Relaxed structures: P63/mmc MnAs(10-11) on P-3m1 ZrS2(0001)

2 cells of MnAs(10-11) on 4 of ZrS2(0001), with [1-210] along [11-20]; the film is strained by −1.6% and −2.6% in the plane and +2.3% along its normal. The learned potential PET-MAD placed the film on the substrate, for up to three pairs of terminations. DFT then relaxed up to 6 Å on each side of the interface, with the rest of the substrate held and the rest of the film rigid, and the same atoms of each slab alone.

The interface (20 As, 20 Mn, 32 S and 16 Zr atoms), relaxed in r2SCAN+rVV10:
88
Lattice="3.6779 0 0 0 12.7406 0 0 0 48" pbc="T T F"
S 1.838 1.054 6.526
S 3.677 4.239 6.526
S 1.838 7.425 6.526
S 3.677 10.61 6.526
Zr 1.835 3.173 7.965
Zr 3.674 6.358 7.965
Zr 1.835 9.543 7.965
Zr 3.674 12.728 7.965
S 0 2.119 9.398
S 1.839 5.305 9.398
S 0 8.49 9.398
S 1.839 11.675 9.398
S 1.839 1.062 12.32
S 0 4.247 12.32
S 1.839 7.432 12.32
S 0 10.617 12.32
Zr 0 0 13.761
Zr 1.839 3.185 13.761
Zr 0 6.37 13.761
Zr 1.839 9.555 13.761
S 0 2.123 15.201
S 1.839 5.309 15.201
S 0 8.494 15.201
S 1.839 11.679 15.201
S 1.839 1.062 18.177
S 0 4.247 18.177
S 1.839 7.432 18.177
S 0 10.617 18.177
Zr 0 0 19.617
Zr 1.839 3.185 19.617
Zr 0 6.37 19.617
Zr 1.839 9.555 19.617
S 0 2.123 21.058
S 1.839 5.309 21.058
S 0 8.494 21.058
S 1.839 11.679 21.058
S 2.752 3.793 23.986
S 0.907 10.163 23.985
S 2.742 0.706 24.386
S 0.918 7.076 24.387
Zr 0.912 2.462 25.209
Zr 2.748 8.832 25.209
Zr 2.758 5.694 25.598
Zr 0.903 12.065 25.597
S 0.917 4.43 26.963
S 2.743 10.801 26.963
S 0.907 1.133 27.402
S 2.754 7.503 27.402
Mn 2.754 5.277 28.551
Mn 0.908 11.647 28.552
Mn 0.911 1.438 29.91
As 2.751 3.168 29.87
Mn 2.751 7.808 29.911
As 0.912 9.538 29.87
As 0.913 6.062 30.283
As 2.75 12.433 30.283
Mn 0.912 3.805 31.483
Mn 2.751 10.175 31.483
As 0.912 1.538 32.583
As 2.751 7.908 32.583
Mn 0.912 6.191 32.865
Mn 2.751 12.562 32.865
As 2.751 4.454 33.109
As 0.912 10.825 33.109
Mn 2.751 2.192 34.251
Mn 0.912 8.562 34.251
As 0.912 6.321 35.449
As 2.751 12.691 35.449
Mn 2.751 4.598 35.689
Mn 0.912 10.969 35.689
As 0.912 2.876 35.929
As 2.751 9.246 35.929
Mn 0.912 0.634 37.127
Mn 2.751 7.004 37.127
As 2.751 4.762 38.326
As 0.912 11.133 38.326
Mn 0.912 3.04 38.566
Mn 2.751 9.41 38.566
As 2.751 1.318 38.805
As 0.912 7.688 38.805
Mn 0.912 5.446 40.004
Mn 2.751 11.816 40.004
As 0.912 3.204 41.203
As 2.751 9.575 41.203
Mn 2.751 1.482 41.442
Mn 0.912 7.852 41.442
As 2.751 6.13 41.682
As 0.912 12.5 41.682

The strained slab of P63/mmc MnAs(10-11) alone (20 As and 20 Mn atoms), relaxed in r2SCAN+rVV10:
40
Lattice="3.6779 0 0 0 12.7406 0 0 0 26.88" pbc="T T F"
Mn 2.747 5.269 7.255
Mn 0.908 11.64 7.255
As 2.747 3 8.009
As 0.908 9.37 8.009
Mn 0.908 1.425 8.483
Mn 2.747 7.795 8.483
As 0.908 6.134 8.616
As 2.747 12.504 8.616
Mn 0.908 3.823 9.727
Mn 2.747 10.193 9.727
As 0.908 1.592 11.008
As 2.747 7.962 11.008
Mn 0.908 6.197 11.222
Mn 2.747 12.567 11.222
As 2.747 4.46 11.418
As 0.908 10.83 11.418
Mn 2.747 2.237 12.601
Mn 0.908 8.607 12.601
As 0.908 6.366 13.8
As 2.747 12.736 13.8
Mn 2.747 4.643 14.039
Mn 0.908 11.014 14.039
As 0.908 2.921 14.279
As 2.747 9.291 14.279
Mn 0.908 0.679 15.478
Mn 2.747 7.049 15.478
As 2.747 4.807 16.676
As 0.908 11.178 16.676
Mn 0.908 3.085 16.916
Mn 2.747 9.455 16.916
As 2.747 1.363 17.156
As 0.908 7.733 17.156
Mn 0.908 5.491 18.354
Mn 2.747 11.861 18.354
As 0.908 3.249 19.553
As 2.747 9.62 19.553
Mn 2.747 1.527 19.793
Mn 0.908 7.897 19.793
As 2.747 6.175 20.032
As 0.908 12.545 20.032
